Relaxed crystal structures

PN4H8I (P4/nbm), relaxed in r2SCAN+D4:
{"group": "P4/nbm", "origin": 2, "cell": {"a": 8.5, "c": 4.72}, "sites": [["P", "2c", 0.75, 0.25, 0], ["N", "8m", 0.1299, 0.8701, 0.156], ["H", "16n", 0.0265, 0.6689, 0.7638], ["I", "2b", 0.25, 0.25, 0.5]]}

NH4PBr4 (C2/m), relaxed in r2SCAN+D4:
{"group": "C2/m", "cell": {"a": 8.623, "b": 9.669, "c": 10.735, "beta": 109.4}, "sites": [["N", "4g", 0, 0.2529, 0], ["H", "8j", 0.088, 0.1891, 0.0615], ["H", "8j", 0.9445, 0.3159, 0.0503], ["Br", "4i", 0.2795, 0, 0.0828], ["P", "4i", 0.7408, 0, 0.2654], ["Br", "8j", 0.412, 0.3187, 0.3033], ["Br", "4i", 0.6767, 0, 0.451]]}

NH4HPCl3 (P-1), relaxed in r2SCAN+D4:
{"group": "P-1", "cell": {"a": 5.361, "b": 6.336, "c": 10.126, "alpha": 117.18, "beta": 97.95, "gamma": 87.46}, "sites": [["N", "2i", 0.7315, 0.2268, -0.062], ["H", "2i", 0.9048, 0.2607, 0.0046], ["H", "2i", 0.7211, 0.0504, 0.8629], ["H", "2i", 0.5872, 0.2609, 0.0029], ["H", "2i", 0.7162, 0.3348, 0.8862], ["Cl", "2i", 0.2749, 0.3209, 0.1296], ["P", "2i", 0.895, 0.6174, 0.4132], ["Cl", "2i", 0.8371, 0.7872, 0.2751], ["H", "2i", 0.7476, 0.4132, 0.3102], ["Cl", "2i", 0.6201, 0.7779, 0.5472]]}

NH4HPI3 (P-1), relaxed in r2SCAN+D4:
{"group": "P-1", "cell": {"a": 6.109, "b": 7.256, "c": 11.663, "alpha": 117.34, "beta": 107.58, "gamma": 80.93}, "sites": [["N", "2i", 0.7496, 0.234, 0.9267], ["H", "2i", 0.9175, 0.2435, 0.9846], ["H", "2i", 0.7311, 0.0981, 0.8414], ["H", "2i", 0.6364, 0.2374, 0.9782], ["H", "2i", 0.7144, 0.3591, 0.9035], ["I", "2i", 0.3366, 0.2885, 0.1039], ["P", "2i", 0.9012, 0.6067, 0.4345], ["I", "2i", 0.8453, 0.7819, 0.2816], ["H", "2i", 0.7585, 0.4396, 0.3335], ["I", "2i", 0.6149, 0.7795, 0.5612]]}

NH4HPI3 (P-1), relaxed in r2SCAN+D4:
{"group": "P-1", "cell": {"a": 5.988, "b": 6.297, "c": 12.091, "alpha": 106.47, "beta": 100.78, "gamma": 86.57}, "sites": [["N", "2i", 0.7593, 0.2648, 0.9884], ["H", "2i", 0.9207, 0.2829, 0.0385], ["H", "2i", 0.741, 0.1058, 0.9333], ["H", "2i", 0.6398, 0.2916, 0.0425], ["H", "2i", 0.7349, 0.3777, 0.9397], ["I", "2i", 0.3228, 0.3104, 0.1632], ["P", "2i", 0.0002, 0.6278, 0.356], ["I", "2i", 0.8129, 0.8296, 0.2092], ["H", "2i", 0.8716, 0.4337, 0.2952], ["I", "2i", 0.7471, 0.7419, 0.5053]]}

NH4HPI3 (P-1), relaxed in r2SCAN:
{"group": "P-1", "cell": {"a": 6.048, "b": 6.471, "c": 12.33, "alpha": 106.27, "beta": 99.67, "gamma": 86.75}, "sites": [["N", "2i", 0.7571, 0.2657, 0.9851], ["H", "2i", 0.9151, 0.2823, 0.034], ["H", "2i", 0.7412, 0.1115, 0.9311], ["H", "2i", 0.6366, 0.2899, 0.0379], ["H", "2i", 0.7354, 0.377, 0.9384], ["I", "2i", 0.3131, 0.3014, 0.1539], ["P", "2i", 0.9936, 0.6279, 0.3555], ["I", "2i", 0.8097, 0.8194, 0.2113], ["H", "2i", 0.8664, 0.439, 0.2993], ["I", "2i", 0.7528, 0.7442, 0.5073]]}

NH4HPI3 (P-1), relaxed in PBE+D3:
{"group": "P-1", "cell": {"a": 5.947, "b": 6.08, "c": 11.891, "alpha": 106.03, "beta": 101.24, "gamma": 86.13}, "sites": [["N", "2i", 0.762, 0.2609, 0.9931], ["H", "2i", 0.9266, 0.2805, 0.0445], ["H", "2i", 0.7429, 0.0946, 0.9376], ["H", "2i", 0.6414, 0.2918, 0.0487], ["H", "2i", 0.7361, 0.3771, 0.9413], ["I", "2i", 0.3267, 0.3219, 0.172], ["P", "2i", 0.0143, 0.6138, 0.3562], ["I", "2i", 0.8149, 0.8389, 0.2091], ["H", "2i", 0.8756, 0.4185, 0.2933], ["I", "2i", 0.7488, 0.738, 0.5066]]}

NH4HPBr3 (P-1), relaxed in r2SCAN+D4:
{"group": "P-1", "cell": {"a": 5.622, "b": 5.917, "c": 11.327, "alpha": 105.27, "beta": 101.56, "gamma": 87.4}, "sites": [["N", "2i", 0.7527, 0.2561, 0.9882], ["H", "2i", 0.9261, 0.2764, 0.0421], ["H", "2i", 0.7315, 0.088, 0.9305], ["H", "2i", 0.6262, 0.2829, 0.0453], ["H", "2i", 0.7267, 0.3764, 0.9353], ["Br", "2i", 0.3197, 0.3141, 0.1606], ["P", "2i", 1.0009, 0.6404, 0.3562], ["Br", "2i", 0.8235, 0.8255, 0.2075], ["H", "2i", 0.8695, 0.4294, 0.2934], ["Br", "2i", 0.75, 0.7487, 0.494]]}
